Relaxed point defects in BaB2Si2O8 (Pnma)

Each is one defect in a periodic cell, named by the atoms that it adds and removes. Nearby atoms may have rearranged, and its site needn't be the most stable one. Unless it was free, the lattice is the bulk crystal's, which may come from another functional.

One Si vacancy (B16Ba8O64Si15), relaxed in r2SCAN:
103
Lattice="8.1638 8.2048 0 8.1638 -8.2048 0 -24.4914 0 -9.0645" pbc="T T T"
O -14.56 7.815 -8.472
O -14.662 -3.614 -8.437
B -18.619 0.832 -8.436
O -14.559 4.483 -8.449
Ba -13.508 -6.061 -8.287
O -14.209 -0.642 -8.283
B -9.995 0.657 -8.25
Ba -13.135 2.089 -8.329
B -10.005 3.302 -8.267
B -18.192 3.465 -8.247
O -10.538 1.973 -7.988
O -18.686 2.073 -7.903
O -19.216 -0.202 -7.751
O -11.045 -3.816 -7.715
O -10.963 -0.34 -7.707
O -8.706 3.431 -7.671
O -11.033 4.265 -7.729
O -8.704 0.534 -7.585
O -16.909 3.559 -7.578
O -15.095 0.246 -7.496
Si -7.567 -3.552 -7.356
O -8.21 -2.061 -7.389
Si -7.558 -0.571 -7.363
Si -15.901 -3.469 -7.334
O -16.673 -2.148 -7.066
O -4.037 -2.037 -6.327
Si -11.606 4.653 -6.266
Si -11.668 -3.547 -6.23
O -12.253 -2.027 -6.16
Si -11.577 -0.544 -6.222
Si -3.477 -0.528 -6.243
O -14.954 -0.125 -6.133
O -4.665 -4.557 -5.997
O -4.659 0.526 -6.011
O -12.651 0.652 -5.997
O -4.677 3.572 -6.031
O -6.989 -3.825 -5.863
O -6.942 -0.306 -5.883
O -7.013 4.238 -5.921
O -6.377 -6.096 -5.593
O -6.445 2.003 -5.621
B -5.804 -7.406 -5.416
B -5.981 3.375 -5.367
B -5.929 -4.743 -5.33
B -5.951 0.674 -5.342
Ba -9.073 2.074 -5.29
Ba -0.853 2.055 -5.252
O -2.306 -0.348 -5.154
O -2.305 4.462 -5.157
O -2.319 -3.723 -5.124
O -10.392 -0.406 -5.118
Ba 0.699 -2.014 -4.263
O 2.319 0.304 -4.023
O -5.896 -4.413 -3.894
O -5.899 0.356 -3.902
O -5.907 3.731 -3.938
Ba -7.281 -2.034 -3.752
B -2.266 -3.389 -3.695
B -2.259 -0.689 -3.706
B -2.241 4.777 -3.721
B -2.196 7.471 -3.687
O -1.787 -2.036 -3.425
O -1.732 6.114 -3.409
O -1.232 -4.336 -3.176
O -1.22 0.26 -3.203
O -1.227 3.795 -3.208
O 7.037 0.189 -3.124
O -3.531 4.621 -3.069
O -3.54 -3.576 -3.015
O -3.544 -0.506 -3.05
O 4.689 -0.506 -3.034
Si 3.454 0.519 -2.86
O 4.013 2.053 -2.873
Si 3.431 -4.635 -2.842
Si -4.728 0.557 -2.802
O -4.118 2.06 -2.844
Si 3.431 3.57 -2.791
Si -0.576 0.502 -1.727
Si 7.585 0.594 -1.655
O 0.042 2.02 -1.713
O 8.185 2.097 -1.691
Si -0.62 3.513 -1.723
Si 7.569 3.612 -1.711
O 8.677 -3.567 -1.497
O 0.561 -3.51 -1.483
O 0.594 -0.58 -1.544
O 2.848 -4.354 -1.354
O 2.856 0.264 -1.374
O 10.99 0.278 -1.32
O 2.824 3.864 -1.306
O 8.68 -0.452 -1.154
O 2.41 -2.054 -1.065
O 10.466 -2.027 -1.13
B 1.866 -0.734 -0.855
B 1.854 -3.368 -0.833
B 9.94 -3.355 -0.783
O 6.338 -4.577 -0.654
Ba 5.046 -2.145 -0.732
B 10.023 -0.713 -0.714
Ba 4.948 6.17 -0.738
O 6.418 -7.877 -0.623
O 6.321 0.506 -0.618
O 6.374 3.723 -0.607
